Relaxed structures from a DFT study of the bcc W(110) / about 10 Å of melt-quenched Ta2N / bcc W(110) junction

They can include metastable forms and reference structures, such as a clean host or a free molecule. Learned potentials proposed many of the starting structures, and made any amorphous part.

The stack (N21Ta42W120), relaxed in r2SCAN under constraints:
183
Lattice="8.9633 0 0 -4.4816 9.507 0 0 0 44" pbc="T T F"
W 2.241 0 6.5
W 6.722 0 6.5
W 0 1.584 6.5
W 4.482 1.584 6.5
W 2.241 3.169 6.5
W 6.722 3.169 6.5
W 0 4.753 6.5
W 4.482 4.753 6.5
W -2.241 6.338 6.5
W 2.241 6.338 6.5
W 0 7.922 6.5
W 4.482 7.922 6.5
W 0 0 8.741
W 4.482 0 8.741
W 2.241 1.584 8.741
W 6.722 1.584 8.741
W 0 3.169 8.741
W 4.482 3.169 8.741
W -2.241 4.753 8.741
W 2.241 4.753 8.741
W 0 6.338 8.741
W 4.482 6.338 8.741
W -2.241 7.922 8.741
W 2.241 7.922 8.741
W 2.236 0.003 10.998
W 6.728 -0.001 10.995
W 0.007 1.583 10.985
W 4.484 1.585 10.983
W 2.239 3.165 10.995
W 6.724 3.164 10.998
W -0.002 4.747 10.983
W 4.475 4.755 10.973
W -2.243 6.338 10.986
W 2.239 6.337 10.988
W 0.002 7.922 10.97
W 4.478 7.926 10.99
W 2.238 1.588 13.25
W 6.756 1.575 13.224
W 0.006 3.146 13.249
W 4.471 3.177 13.223
W 2.23 4.747 13.22
W 6.692 4.747 13.194
W -0.006 6.339 13.203
W 4.472 6.333 13.214
W -2.241 7.927 13.204
W 2.243 7.928 13.229
W 0.009 9.502 13.209
W 0.007 0.012 13.26
W 4.627 1.598 15.314
W -0.151 4.765 15.323
W -0.067 7.927 15.386
W 4.589 7.897 15.397
W 2.225 0.074 15.533
W 6.729 3.143 15.495
W 4.487 4.724 15.458
W -2.279 6.348 15.471
W 2.258 6.263 15.466
W -0.04 1.586 15.571
W 2.198 3.247 15.632
W 2.264 9.391 15.588
N 3.203 1.642 16.711
N 1.345 4.851 16.788
N 3.091 7.834 16.842
Ta 4.42 0.063 17.64
Ta 0.29 6.492 17.578
Ta 6.571 4.722 17.754
Ta 4.407 9.307 17.802
Ta 6.738 1.718 17.945
Ta 4.153 3.163 17.915
Ta 0.152 3.487 17.898
Ta 3.887 6.144 17.872
Ta -2.28 7.754 17.897
Ta 1.936 1.413 18.24
Ta 2.109 8.347 18.727
N 3.191 4.601 19.078
N 5.791 3.182 19.273
N 3.497 0.327 19.4
Ta -1.117 5.765 19.796
N 0.46 4.405 19.945
N -2.206 7.599 20.082
Ta 4.693 7.443 20.185
Ta -1.339 3.118 20.412
Ta 2.117 3.221 20.367
Ta 1.952 5.976 20.413
Ta 4.88 1.543 20.544
Ta 4.854 4.618 20.526
Ta -0.146 8.163 20.464
N 1.587 9.175 20.631
Ta 1.893 0.164 20.702
Ta 7.908 0.491 20.689
N -2.006 4.958 21.472
N 3.072 4.735 21.649
N 2.877 1.754 21.727
N 3.421 7.763 21.683
N 0.728 6.551 21.999
Ta -2.436 6.983 22.142
Ta -0.113 4.553 22.549
Ta 1.821 8.378 22.701
Ta 0.91 1.939 22.827
Ta 3.616 0.283 23.113
Ta 6.56 1.619 23.084
Ta 3.489 3.267 23.093
Ta 3.775 6.145 23.078
Ta 6.044 4.406 23.227
Ta 4.757 8.864 23.185
Ta -0.372 7.063 23.732
N -2.232 8.228 23.893
N 0.092 3.15 24.23
N 2.533 4.8 24.284
N 2.837 9.396 24.254
Ta -1.171 4.335 25.325
Ta 8.169 1.436 25.444
Ta -2.809 6.748 25.364
Ta 1.054 9.186 25.444
Ta 2.042 0.122 25.491
Ta 4.915 2.247 25.456
Ta 1.831 3.129 25.509
Ta 1.456 6.088 25.513
Ta 4.186 4.831 25.626
Ta 3.638 7.943 25.636
N -0.66 6.39 25.682
N 3.049 1.689 26.539
N 6.871 2.92 26.483
W -0.681 6.367 27.714
W 3.873 0.091 27.818
W 6.085 4.693 27.841
W 6.151 1.569 27.883
W 3.807 3.141 27.914
W 1.615 4.749 27.869
W 3.856 6.329 27.871
W 1.574 7.929 27.905
W -2.881 7.98 27.853
W 3.831 9.489 27.878
W 1.498 1.599 27.952
W -0.564 3.173 27.953
W -0.655 1.575 30.135
W 3.849 1.575 30.125
W 1.612 3.17 30.138
W 6.08 3.169 30.122
W -0.638 4.761 30.102
W 3.845 4.76 30.118
W -2.868 6.337 30.073
W 1.583 6.339 30.094
W -0.653 7.918 30.095
W 3.845 7.912 30.117
W -2.882 9.501 30.114
W 1.596 9.492 30.125
W 1.601 1.581 32.349
W -0.642 3.171 32.348
W 6.085 4.757 32.344
W -0.642 6.341 32.342
W 3.842 6.337 32.339
W -2.88 7.915 32.346
W 1.599 7.917 32.346
W -0.641 9.499 32.346
W 6.08 1.581 32.352
W 3.845 3.168 32.355
W 1.597 4.758 32.351
W 3.845 9.499 32.354
W -0.639 1.582 34.594
W 3.843 1.582 34.594
W 1.602 3.167 34.594
W 6.084 3.167 34.594
W -0.639 4.751 34.594
W 3.843 4.751 34.594
W -2.88 6.336 34.594
W 1.602 6.336 34.594
W -0.639 7.92 34.594
W 3.843 7.92 34.594
W -2.88 9.505 34.594
W 1.602 9.505 34.594
W 1.602 1.582 36.835
W 6.084 1.582 36.835
W -0.639 3.167 36.835
W 3.843 3.167 36.835
W 1.602 4.751 36.835
W 6.084 4.751 36.835
W -0.639 6.336 36.835
W 3.843 6.336 36.835
W -2.88 7.92 36.835
W 1.602 7.92 36.835
W -0.639 9.505 36.835
W 3.843 9.505 36.835

The stack (N21Ta42W120), relaxed in r2SCAN under constraints:
183
Lattice="8.9633 0 0 -4.4816 9.507 0 0 0 44" pbc="T T F"
W 2.241 0 6.5
W 6.722 0 6.5
W 0 1.584 6.5
W 4.482 1.584 6.5
W 2.241 3.169 6.5
W 6.722 3.169 6.5
W 0 4.753 6.5
W 4.482 4.753 6.5
W -2.241 6.338 6.5
W 2.241 6.338 6.5
W 0 7.922 6.5
W 4.482 7.922 6.5
W 0 0 8.741
W 4.482 0 8.741
W 2.241 1.584 8.741
W 6.722 1.584 8.741
W 0 3.169 8.741
W 4.482 3.169 8.741
W -2.241 4.753 8.741
W 2.241 4.753 8.741
W 0 6.338 8.741
W 4.482 6.338 8.741
W -2.241 7.922 8.741
W 2.241 7.922 8.741
W 2.24 0.001 10.988
W 6.72 0.005 10.986
W -0.003 1.578 10.986
W 4.477 1.587 10.992
W 2.241 3.165 10.99
W 6.72 3.169 10.989
W 0.002 4.753 10.983
W 4.489 4.753 10.99
W -2.244 6.338 10.988
W 2.249 6.341 10.984
W -0.002 7.927 10.983
W 4.482 7.923 10.989
W 4.469 0.002 13.219
W 8.959 0.001 13.222
W 2.23 1.58 13.231
W 6.714 1.581 13.23
W -0.012 3.157 13.214
W 4.49 3.169 13.238
W 2.27 4.743 13.193
W 6.718 4.753 13.23
W 4.5 6.337 13.243
W -0.006 6.353 13.191
W -2.26 7.925 13.23
W 2.25 7.933 13.208
W 0.126 4.761 15.314
W 6.698 0.033 15.448
W 2.25 6.36 15.395
W -0.032 7.896 15.43
W -0.023 1.588 15.476
W 4.443 1.618 15.452
W 2.245 3.163 15.461
W 6.686 3.207 15.518
W 4.442 4.736 15.52
W -2.231 6.277 15.525
W 4.472 7.931 15.492
W -2.267 9.481 15.468
N -1.287 4.771 16.674
Ta 4.46 0.068 17.632
Ta -0.074 3.307 17.739
Ta 2.108 4.935 17.698
Ta 2.056 7.823 17.703
Ta 6.677 1.614 17.827
Ta 4.418 6.397 17.798
Ta -2.156 7.879 17.844
Ta 4.355 9.429 17.833
Ta 2.092 1.547 17.854
Ta 4.293 3.146 18.066
Ta 6.473 4.702 18.232
N 3.668 7.941 19.239
N 0.467 8.22 19.173
N 5.059 1.259 19.38
N -1.203 5.791 19.356
Ta 0.666 6.349 19.762
N 2.008 1.39 19.91
N -2.38 8.117 19.853
Ta -0.178 1.697 20.059
Ta 2.054 3.463 20.133
N 4.033 3.673 20.222
Ta 2.078 9.254 20.24
Ta 3.541 0.026 20.366
Ta 5.813 2.721 20.624
Ta 3.482 6.312 20.57
Ta -0.854 4.34 20.837
Ta -2.725 6.313 20.8
Ta -3.898 8.845 20.948
N 0.558 2.97 21.541
N 0.591 5.777 21.772
N 0.711 9.146 21.846
N -2.192 9.387 22.022
N 4.72 5.572 22.096
Ta 3.75 3.729 22.355
Ta 1.74 7.354 22.567
Ta -0.987 2.217 22.846
Ta 1.249 4.229 22.998
Ta 5.283 1.45 23.197
Ta 6.14 4.333 23.164
Ta -0.933 6.054 23.204
Ta -0.706 8.651 23.25
Ta 1.844 1.185 23.395
Ta 4.9 7.218 23.48
N 3.455 2.352 24.086
N -3.905 9.22 24.15
N 7.062 0.953 24.168
N 0.543 2.643 24.237
N 2.994 7.397 24.185
N -1.996 7.348 24.415
N 0.656 5.643 24.483
Ta 4.206 3.921 25.426
Ta 2.38 5.923 25.515
Ta 1.967 8.878 25.465
Ta -0.292 1.034 25.599
Ta 4.085 0.892 25.671
Ta 6.421 2.512 25.668
Ta -0.304 4.141 25.65
Ta -2.711 5.774 25.736
Ta -0.221 7.205 25.735
Ta -2.639 8.788 25.747
Ta 1.972 2.569 25.837
N 5.104 7.285 26.702
W 6.469 0.929 27.937
W 4.226 5.752 27.904
W 4.205 8.796 27.863
W 1.963 0.942 28.027
W -0.269 2.518 27.995
W 4.234 2.551 27.977
W 6.449 4.115 27.977
W 2.006 4.152 27.968
W -0.232 5.676 27.983
W 1.956 7.301 27.952
W -0.239 8.874 27.982
W -2.369 7.278 28.154
W -0.261 0.941 30.21
W 4.244 0.952 30.218
W 1.997 2.536 30.219
W 6.474 2.524 30.21
W -0.243 4.107 30.22
W 4.235 4.116 30.205
W -2.483 5.678 30.232
W 2.011 5.699 30.202
W -0.219 7.285 30.239
W 4.239 7.285 30.214
W -2.493 8.882 30.238
W 2.007 8.872 30.196
W -0.24 2.527 32.449
W 4.241 5.7 32.446
W -0.238 8.87 32.449
W 4.238 8.868 32.449
W 6.482 0.943 32.451
W 1.999 0.953 32.459
W 4.242 2.533 32.451
W 2.002 4.118 32.452
W 6.48 4.106 32.457
W -0.238 5.697 32.452
W -2.478 7.285 32.461
W 2.005 7.284 32.451
W -0.239 0.945 34.699
W 4.242 0.945 34.699
W 2.001 2.53 34.699
W 6.483 2.53 34.699
W -0.239 4.114 34.699
W 4.242 4.114 34.699
W -2.48 5.699 34.699
W 2.001 5.699 34.699
W -0.239 7.283 34.699
W 4.242 7.283 34.699
W -2.48 8.867 34.699
W 2.001 8.867 34.699
W 2.001 0.945 36.94
W 6.483 0.945 36.94
W -0.239 2.53 36.94
W 4.242 2.53 36.94
W 2.001 4.114 36.94
W 6.483 4.114 36.94
W -0.239 5.699 36.94
W 4.242 5.699 36.94
W -2.48 7.283 36.94
W 2.001 7.283 36.94
W -0.239 8.867 36.94
W 4.242 8.867 36.94

The stack (N21Ta42W120), relaxed in r2SCAN under constraints:
183
Lattice="8.9633 0 0 -4.4816 9.507 0 0 0 44" pbc="T T F"
W 2.241 0 6.5
W 6.722 0 6.5
W 0 1.584 6.5
W 4.482 1.584 6.5
W 2.241 3.169 6.5
W 6.722 3.169 6.5
W 0 4.753 6.5
W 4.482 4.753 6.5
W -2.241 6.338 6.5
W 2.241 6.338 6.5
W 0 7.922 6.5
W 4.482 7.922 6.5
W 0 0 8.741
W 4.482 0 8.741
W 2.241 1.584 8.741
W 6.722 1.584 8.741
W 0 3.169 8.741
W 4.482 3.169 8.741
W -2.241 4.753 8.741
W 2.241 4.753 8.741
W 0 6.338 8.741
W 4.482 6.338 8.741
W -2.241 7.922 8.741
W 2.241 7.922 8.741
W -0.004 1.585 10.987
W 4.484 1.586 10.985
W 2.24 3.174 10.985
W 6.726 3.17 10.984
W 0.002 4.755 10.99
W 4.484 4.762 10.99
W -2.239 6.335 10.991
W 2.242 6.34 10.991
W 0.001 7.916 10.988
W 4.481 7.919 10.992
W -2.243 9.502 10.983
W 2.244 9.502 10.989
W 2.22 1.59 13.189
W 6.736 1.587 13.23
W -0.009 3.175 13.217
W 4.498 3.188 13.206
W -2.23 4.757 13.242
W 2.24 4.768 13.232
W 0.011 6.338 13.228
W 4.479 6.337 13.24
W -2.245 7.91 13.218
W 2.253 7.922 13.24
W 0.011 9.498 13.19
W 4.475 9.488 13.219
W 4.383 1.6 15.307
W 2.261 3.199 15.402
W -2.243 6.322 15.448
W 0.031 7.932 15.438
W -2.252 9.501 15.392
W 6.753 0.034 15.516
W 0.065 1.589 15.468
W 6.705 3.096 15.52
W 0.005 4.705 15.524
W 4.492 4.765 15.497
W 2.257 6.34 15.514
W 4.438 7.925 15.531
N 5.925 1.65 16.802
N 0.071 1.78 17.435
Ta 4.703 0.163 17.59
N -0.022 4.504 17.585
Ta -2.286 7.994 17.648
Ta 2.153 1.522 17.743
Ta 4.532 3.089 17.699
Ta -0.015 6.512 17.758
Ta 2.132 4.651 17.936
Ta -2.212 4.764 17.857
Ta 4.481 6.241 17.94
Ta 4.348 9.382 18.031
Ta 2.262 7.795 18.077
Ta -0.203 2.998 18.925
N -1.414 9.473 18.925
N -1.385 6.984 19.3
Ta 6.365 1.743 19.64
N 7.086 3.967 19.848
Ta 0.221 8.402 20.013
N 2.119 7.703 20.212
Ta 3.572 1.454 20.27
Ta 4.988 4.211 20.354
Ta -2.606 8.439 20.428
Ta 1.681 3.611 20.811
Ta 3.852 6.768 20.773
Ta 0.373 1.168 21.04
Ta -1.449 5.845 20.957
N 5.27 0.598 21.117
N 4.488 8.639 21.272
N 3.606 3.053 21.52
Ta 1.239 6.325 21.538
Ta -1.368 3.133 21.84
Ta 2.497 9.204 21.783
N 0.111 4.617 21.861
N -2.301 7.203 22.252
Ta 5.111 2.051 22.678
Ta -0.511 8.131 22.897
Ta 5.581 5.422 23.045
Ta 2.36 1.26 23.242
Ta 3.107 4.214 23.153
Ta -3.63 8.445 23.227
Ta 2.739 6.952 23.647
N 3.143 9.003 23.815
Ta -0.631 1.478 23.932
Ta -0.317 5.176 23.852
N 4.499 0.481 24.053
N 4.876 3.756 24.18
N 1.07 2.165 24.599
N 1.879 5.225 24.601
N -0.743 6.954 24.667
Ta 6.662 3.587 25.267
Ta 4.083 2.209 25.44
Ta 6.219 0.535 25.583
Ta -2.708 6.802 25.73
Ta -0.76 8.759 25.724
Ta 3.883 5.188 25.778
Ta 3.752 8.295 25.817
Ta 1.424 0.601 25.939
Ta 1.442 3.654 25.885
Ta 1.12 6.736 25.928
N 7.279 2.122 26.724
N 5.018 3.674 26.805
N 2.642 2.163 26.881
W 8.064 0.589 28.01
W -0.82 3.688 27.996
W 5.899 5.218 28.032
W 3.615 0.612 28.103
W 5.785 2.164 28.142
W 3.638 6.837 28.118
W -3.096 8.425 28.132
W 1.379 8.501 28.09
W 3.491 3.673 28.217
W 1.351 5.308 28.202
W -0.864 6.926 28.165
W 1.262 2.123 28.357
W 5.824 3.723 30.35
W 1.339 0.51 30.405
W 5.833 0.54 30.351
W -0.935 2.135 30.357
W 3.579 2.116 30.416
W 1.324 3.732 30.438
W -0.901 5.294 30.36
W 3.606 5.305 30.379
W -3.126 6.877 30.361
W 1.362 6.897 30.379
W -0.876 8.461 30.371
W 3.594 8.464 30.36
W 3.583 0.536 32.62
W 8.062 0.542 32.603
W 1.33 2.125 32.626
W 5.825 2.127 32.609
W -0.91 3.716 32.606
W 3.588 3.718 32.616
W 1.343 5.311 32.62
W 5.824 5.3 32.614
W -0.898 6.879 32.607
W 3.585 6.888 32.609
W -3.136 8.457 32.615
W 1.343 8.471 32.61
W 1.34 0.544 34.859
W 5.822 0.544 34.859
W -0.901 2.128 34.859
W 3.581 2.128 34.859
W 1.34 3.713 34.859
W 5.822 3.713 34.859
W -0.901 5.297 34.859
W 3.581 5.297 34.859
W -3.141 6.882 34.859
W 1.34 6.882 34.859
W -0.901 8.466 34.859
W 3.581 8.466 34.859
W 3.581 0.544 37.1
W 8.063 0.544 37.1
W 1.34 2.128 37.1
W 5.822 2.128 37.1
W -0.901 3.713 37.1
W 3.581 3.713 37.1
W 1.34 5.297 37.1
W 5.822 5.297 37.1
W -0.901 6.882 37.1
W 3.581 6.882 37.1
W -3.141 8.466 37.1
W 1.34 8.466 37.1

One of the parted halves (N4Ta11W60), relaxed in r2SCAN with the first 24 atoms held:
75
Lattice="8.9633 0 0 -4.4816 9.507 0 0 0 44" pbc="T T F"
W 2.241 0 6.5
W 6.722 0 6.5
W 0 1.584 6.5
W 4.482 1.584 6.5
W 2.241 3.169 6.5
W 6.722 3.169 6.5
W 0 4.753 6.5
W 4.482 4.753 6.5
W -2.241 6.338 6.5
W 2.241 6.338 6.5
W 0 7.922 6.5
W 4.482 7.922 6.5
W 0 0 8.741
W 4.482 0 8.741
W 2.241 1.584 8.741
W 6.722 1.584 8.741
W 0 3.169 8.741
W 4.482 3.169 8.741
W -2.241 4.753 8.741
W 2.241 4.753 8.741
W 0 6.338 8.741
W 4.482 6.338 8.741
W -2.241 7.922 8.741
W 2.241 7.922 8.741
W 2.242 0.004 10.991
W 0.003 1.587 10.974
W 4.48 1.582 10.988
W 2.239 3.171 10.996
W 6.722 3.168 10.991
W 0.002 4.754 10.988
W 4.474 4.753 10.974
W -2.242 6.339 10.992
W 2.24 6.336 10.995
W 0.003 7.92 10.975
W 4.48 7.925 10.988
W 2.242 9.503 10.991
W 0.008 0.016 13.22
W 2.238 1.593 13.238
W 6.74 1.58 13.207
W 0.001 3.158 13.227
W 4.468 3.176 13.219
W 6.694 4.754 13.198
W 0.001 6.349 13.227
W 4.469 6.33 13.219
W -2.223 7.927 13.206
W 2.238 7.913 13.239
W 0.008 9.491 13.221
W 2.23 4.754 13.254
W 4.587 1.586 15.335
W -0.146 4.753 15.335
W 4.588 7.922 15.334
W 2.232 0.071 15.51
W -0.036 1.597 15.474
W 6.701 3.148 15.491
W 4.503 4.755 15.459
W -2.262 6.358 15.493
W -0.035 7.909 15.476
W 2.234 9.436 15.511
W 2.229 3.242 15.633
W 2.23 6.265 15.634
N 3.137 1.653 16.751
N 3.139 7.855 16.751
N 1.312 4.752 16.864
Ta 4.389 0.085 17.651
Ta 0.069 3.251 17.66
Ta 0.071 6.25 17.661
Ta 4.393 9.423 17.652
Ta 6.693 1.602 17.78
Ta 4.371 3.187 17.786
Ta 6.704 4.753 17.821
Ta 4.374 6.321 17.789
Ta -2.268 7.903 17.781
Ta 1.995 1.446 18.324
Ta 1.992 8.063 18.32
N 4.85 4.753 18.852

One of the parted halves (N17Ta31W60), relaxed in r2SCAN with the first 24 atoms held:
108
Lattice="8.9633 0 0 -4.4816 9.507 0 0 0 44" pbc="T T F"
W -0.639 1.582 34.594
W 3.843 1.582 34.594
W 1.602 3.167 34.594
W 6.084 3.167 34.594
W -0.639 4.751 34.594
W 3.843 4.751 34.594
W -2.88 6.336 34.594
W 1.602 6.336 34.594
W -0.639 7.92 34.594
W 3.843 7.92 34.594
W -2.88 9.505 34.594
W 1.602 9.505 34.594
W 1.602 1.582 36.835
W 6.084 1.582 36.835
W -0.639 3.167 36.835
W 3.843 3.167 36.835
W 1.602 4.751 36.835
W 6.084 4.751 36.835
W -0.639 6.336 36.835
W 3.843 6.336 36.835
W -2.88 7.92 36.835
W 1.602 7.92 36.835
W -0.639 9.505 36.835
W 3.843 9.505 36.835
N 3.865 0.419 19.525
N 5.803 3.125 19.602
N 0.383 4.587 19.79
Ta -1.151 5.969 19.751
N -2.117 7.791 19.942
Ta 4.802 7.455 20.159
Ta -1.368 3.221 20.424
Ta 2.039 0.294 20.498
Ta 4.823 1.727 20.641
Ta 1.742 3.305 20.624
Ta 4.974 4.695 20.565
Ta 1.738 6.09 20.616
Ta -0.099 8.351 20.669
Ta 7.989 0.526 20.932
N 5.973 0.153 21.326
N 3.115 4.72 21.404
N -1.836 5.066 21.425
N 3.299 7.756 21.386
N 2.884 1.806 21.727
Ta -2.395 7.058 22.068
N 0.837 6.552 22.291
Ta -0.064 4.627 22.689
Ta 0.904 1.941 22.824
Ta 1.919 8.274 22.847
Ta 3.519 3.326 23.039
Ta 3.834 6.163 22.953
Ta 3.48 0.304 23.096
Ta 6.564 1.607 23.056
Ta 6.097 4.416 23.149
Ta 4.757 8.877 23.181
Ta -0.402 7.15 23.846
N -2.264 8.217 23.887
N 2.534 4.851 24.197
N 0.101 3.145 24.26
N 2.888 9.411 24.3
Ta -1.178 4.35 25.343
Ta 8.22 1.456 25.45
Ta 4.96 2.29 25.424
Ta -2.829 6.743 25.381
Ta 2.044 0.12 25.499
Ta 1.873 3.132 25.474
Ta 1.456 6.081 25.515
Ta 1.071 9.197 25.461
Ta 4.181 4.847 25.581
N -0.674 6.382 25.735
Ta 3.648 7.94 25.658
N 3.064 1.693 26.516
N 6.871 2.919 26.486
W -0.678 6.36 27.74
W 3.876 0.092 27.823
W 6.075 4.691 27.836
W 1.507 1.603 27.941
W 6.149 1.563 27.877
W 3.813 3.14 27.896
W 1.622 4.743 27.86
W 3.855 6.326 27.868
W 1.571 7.928 27.907
W -2.88 7.981 27.86
W 3.834 9.492 27.884
W -0.564 3.173 27.952
W -0.651 1.575 30.134
W 3.852 1.577 30.122
W 1.617 3.17 30.134
W 6.082 3.167 30.12
W -0.637 4.759 30.104
W 3.847 4.759 30.113
W -2.868 6.336 30.075
W 1.587 6.336 30.097
W -0.651 7.921 30.099
W 3.847 7.912 30.119
W -2.88 9.503 30.116
W 1.6 9.493 30.128
W 1.602 1.582 32.348
W -0.64 3.171 32.347
W 1.599 4.757 32.35
W 6.086 4.756 32.343
W -0.64 6.342 32.344
W 3.844 6.336 32.34
W -2.879 7.916 32.346
W 1.6 7.917 32.347
W -0.64 9.501 32.346
W 6.082 1.581 32.351
W 3.847 3.168 32.354
W 3.847 9.499 32.355

One of the parted halves (NTa11W60), relaxed in r2SCAN with the first 24 atoms held:
72
Lattice="8.9633 0 0 -4.4816 9.507 0 0 0 44" pbc="T T F"
W 2.241 0 6.5
W 6.722 0 6.5
W 0 1.584 6.5
W 4.482 1.584 6.5
W 2.241 3.169 6.5
W 6.722 3.169 6.5
W 0 4.753 6.5
W 4.482 4.753 6.5
W -2.241 6.338 6.5
W 2.241 6.338 6.5
W 0 7.922 6.5
W 4.482 7.922 6.5
W 0 0 8.741
W 4.482 0 8.741
W 2.241 1.584 8.741
W 6.722 1.584 8.741
W 0 3.169 8.741
W 4.482 3.169 8.741
W -2.241 4.753 8.741
W 2.241 4.753 8.741
W 0 6.338 8.741
W 4.482 6.338 8.741
W -2.241 7.922 8.741
W 2.241 7.922 8.741
W 2.242 0.001 10.988
W 6.719 0.001 10.987
W -0.001 1.578 10.98
W 4.481 1.584 10.989
W 2.24 3.165 10.989
W 6.723 3.167 10.99
W 0.002 4.754 10.983
W 4.488 4.751 10.989
W -2.243 6.337 10.989
W 2.247 6.339 10.987
W -0.002 7.926 10.982
W 4.482 7.921 10.989
W 8.956 0.001 13.221
W 2.235 1.581 13.221
W 6.715 1.579 13.227
W -0.007 3.16 13.211
W 4.488 3.168 13.227
W 2.269 4.752 13.196
W 6.718 4.753 13.226
W 4.497 6.339 13.241
W -0.005 6.354 13.202
W -2.251 7.924 13.225
W 2.241 7.925 13.211
W -0.006 9.503 13.231
W 0.107 4.763 15.316
W 2.229 6.357 15.428
W 6.706 0.014 15.469
W -0.022 1.59 15.465
W 4.455 1.564 15.464
W 2.245 3.155 15.454
W 6.687 3.192 15.505
W 4.45 4.745 15.487
W -2.223 6.292 15.516
W -0.024 7.897 15.471
W 4.464 7.941 15.461
W -2.264 9.478 15.468
N -1.284 4.774 16.725
Ta 4.429 0.002 17.691
Ta 8.935 0.01 17.744
Ta 2.18 1.568 17.736
Ta 4.377 3.131 17.742
Ta -0.095 3.233 17.652
Ta 2.182 4.786 17.676
Ta 4.388 6.393 17.707
Ta -2.246 7.892 17.707
Ta 2.142 7.92 17.69
Ta 6.664 1.574 17.762
Ta 6.442 4.728 18.204

One of the parted halves (N20Ta31W60), relaxed in r2SCAN with the first 24 atoms held:
111
Lattice="8.9633 0 0 -4.4816 9.507 0 0 0 44" pbc="T T F"
W -0.239 0.945 34.699
W 4.242 0.945 34.699
W 2.001 2.53 34.699
W 6.483 2.53 34.699
W -0.239 4.114 34.699
W 4.242 4.114 34.699
W -2.48 5.699 34.699
W 2.001 5.699 34.699
W -0.239 7.283 34.699
W 4.242 7.283 34.699
W -2.48 8.867 34.699
W 2.001 8.867 34.699
W 2.001 0.945 36.94
W 6.483 0.945 36.94
W -0.239 2.53 36.94
W 4.242 2.53 36.94
W 2.001 4.114 36.94
W 6.483 4.114 36.94
W -0.239 5.699 36.94
W 4.242 5.699 36.94
W -2.48 7.283 36.94
W 2.001 7.283 36.94
W -0.239 8.867 36.94
W 4.242 8.867 36.94
N 1.885 1.379 19.183
N 0.297 7.882 19.402
N -1.222 5.137 19.482
N 4.904 0.931 19.801
Ta -1.36 9.426 19.798
Ta 0.023 0.958 19.916
Ta 0.519 6.009 19.864
N -2.431 7.774 20.015
N 3.597 8.437 20.124
Ta 2.097 3.19 20.217
N 3.915 3.979 20.449
Ta 1.645 8.922 20.407
Ta -1.039 3.509 20.573
Ta 5.318 2.566 20.738
Ta -2.677 5.966 20.65
Ta 3.49 6.269 20.817
N 0.648 2.284 21.384
Ta -3.736 8.552 21.47
N 2.687 0.102 21.714
N 0.283 5.965 21.76
N 4.922 5.416 22.173
N 1.056 8.899 22.291
Ta 0.806 4.09 22.59
Ta 8.156 1.462 22.729
Ta 3.521 3.981 22.758
Ta 1.69 7.046 22.921
Ta 6.314 4.08 23.077
Ta 2.002 1.391 23.153
Ta -1.14 6.119 23.166
Ta 5.246 1.541 23.332
Ta -0.723 8.739 23.251
N -4 9.316 23.494
Ta 4.737 6.864 23.63
N 0.436 2.579 24.099
N 3.488 2.453 24.185
N 6.991 0.852 24.304
N 0.619 5.673 24.305
N -2.129 7.4 24.359
N 2.996 7.374 24.485
Ta -0.281 1.056 25.557
Ta 4.257 3.973 25.581
Ta -0.305 4.165 25.556
Ta 2.242 5.817 25.602
Ta -2.717 8.842 25.635
Ta 1.969 8.823 25.615
Ta 4.042 0.907 25.706
Ta 6.447 2.469 25.728
Ta 1.942 2.614 25.738
Ta -0.285 7.233 25.695
Ta -2.658 5.735 25.761
N 5.129 7.282 26.679
W 4.235 5.765 27.91
W 4.227 8.797 27.864
W 1.951 0.949 27.993
W 6.475 0.928 27.972
W -0.256 2.526 27.968
W 4.221 2.545 27.994
W 2.002 4.14 27.974
W 6.471 4.115 27.992
W -0.23 5.675 27.958
W 1.95 7.289 27.977
W -0.256 8.873 27.99
W -2.365 7.296 28.133
W -0.254 0.942 30.208
W 4.239 0.952 30.222
W 1.993 2.534 30.213
W 6.479 2.527 30.213
W -0.24 4.111 30.22
W 4.239 4.116 30.209
W -2.479 5.684 30.231
W 2.01 5.695 30.208
W -0.224 7.283 30.236
W 4.24 7.285 30.212
W -2.494 8.885 30.234
W 2.007 8.872 30.205
W -0.239 2.527 32.447
W 4.242 5.701 32.447
W -0.238 8.871 32.449
W 4.239 8.869 32.448
W 6.483 0.944 32.452
W 2 0.952 32.459
W 4.242 2.533 32.45
W 2.003 4.117 32.452
W 6.482 4.109 32.457
W -0.237 5.696 32.452
W -2.48 7.285 32.459
W 2.004 7.283 32.453

One of the parted halves (N4Ta10W60), relaxed in r2SCAN with the first 24 atoms held:
74
Lattice="8.9633 0 0 -4.4816 9.507 0 0 0 44" pbc="T T F"
W 2.241 0 6.5
W 6.722 0 6.5
W 0 1.584 6.5
W 4.482 1.584 6.5
W 2.241 3.169 6.5
W 6.722 3.169 6.5
W 0 4.753 6.5
W 4.482 4.753 6.5
W -2.241 6.338 6.5
W 2.241 6.338 6.5
W 0 7.922 6.5
W 4.482 7.922 6.5
W 0 0 8.741
W 4.482 0 8.741
W 2.241 1.584 8.741
W 6.722 1.584 8.741
W 0 3.169 8.741
W 4.482 3.169 8.741
W -2.241 4.753 8.741
W 2.241 4.753 8.741
W 0 6.338 8.741
W 4.482 6.338 8.741
W -2.241 7.922 8.741
W 2.241 7.922 8.741
W -0.005 1.583 10.987
W 4.484 1.582 10.984
W 2.238 3.17 10.983
W 6.727 3.167 10.984
W 0 4.753 10.99
W 4.484 4.76 10.981
W -2.239 6.337 10.989
W 2.241 6.344 10.989
W 0.001 7.919 10.982
W 4.481 7.923 10.993
W -2.245 9.501 10.992
W 2.245 9.502 10.995
W 2.219 1.582 13.193
W 6.735 1.58 13.232
W -0.008 3.166 13.226
W 4.495 3.18 13.197
W -2.233 4.754 13.221
W 2.244 4.766 13.2
W 0.002 6.334 13.23
W 4.488 6.343 13.225
W -2.242 7.915 13.212
W 2.244 7.93 13.236
W 0.004 9.502 13.21
W 8.955 0.003 13.255
W 4.384 1.572 15.343
W 2.253 3.195 15.373
W -2.255 9.499 15.449
W 6.734 3.098 15.46
W 0.001 4.703 15.482
W 4.503 4.74 15.468
W -2.225 6.332 15.476
W 2.239 6.322 15.453
W 4.48 7.884 15.484
W 0.01 7.987 15.459
W 6.745 0.067 15.566
W 0.058 1.615 15.559
N 5.927 1.666 16.841
Ta 4.626 3.137 17.596
Ta 2.048 4.605 17.647
Ta 2.227 1.592 17.727
N 0.279 1.734 17.689
Ta -2.024 4.782 17.665
Ta -0.018 6.629 17.703
Ta 2.306 7.683 17.742
Ta 4.818 0.154 17.849
N 0.028 4.604 17.81
Ta 4.528 6.195 17.79
Ta -2.259 8.088 17.808
Ta 4.266 9.356 17.756
N 3.07 0.105 18.794
